Relaxed structures from a DFT study of gaseous ZnMe(iPr); name: isopropyl(methyl)zinc

They can include metastable forms and fragments. An ion may have rearranged or come apart. Learned potentials proposed many of the starting structures.

The neutral form of ZnMe(iPr) (4 C, 10 H and 1 Zn atoms, singlet), relaxed in ωB97X-D3(BJ):
15
pbc="F F F"
Zn 0.635 0.934 0.242
C 2.1 2.085 0.804
H 1.726 3.027 1.239
H 2.753 2.348 -0.045
H 2.729 1.595 1.566
C -0.459 -1.101 -1.53
C -0.842 -0.229 -0.324
C -1.37 -1.094 0.831
H 0.37 -1.79 -1.289
H -0.141 -0.5 -2.399
H -1.308 -1.729 -1.862
H -1.663 0.443 -0.643
H -1.716 -0.487 1.685
H -0.595 -1.782 1.212
H -2.222 -1.722 0.511

The cation of ZnMe(iPr) (4 C, 10 H and 1 Zn atoms, charge +1, doublet), relaxed in ωB97X-D3(BJ):
15
pbc="F F F"
Zn 0.712 0.896 0.07
C 2.317 1.956 0.344
H 3.001 1.765 -0.496
H 2.773 1.647 1.295
H 2.025 3.015 0.376
C -0.681 -1.183 -1.376
C -1.062 -0.299 -0.228
C -1.302 -0.885 1.129
H 0.081 -1.933 -1.108
H -0.371 -0.628 -2.275
H -1.591 -1.751 -1.666
H -1.675 0.584 -0.486
H -1.413 -0.128 1.921
H -0.544 -1.631 1.417
H -2.272 -1.425 1.084
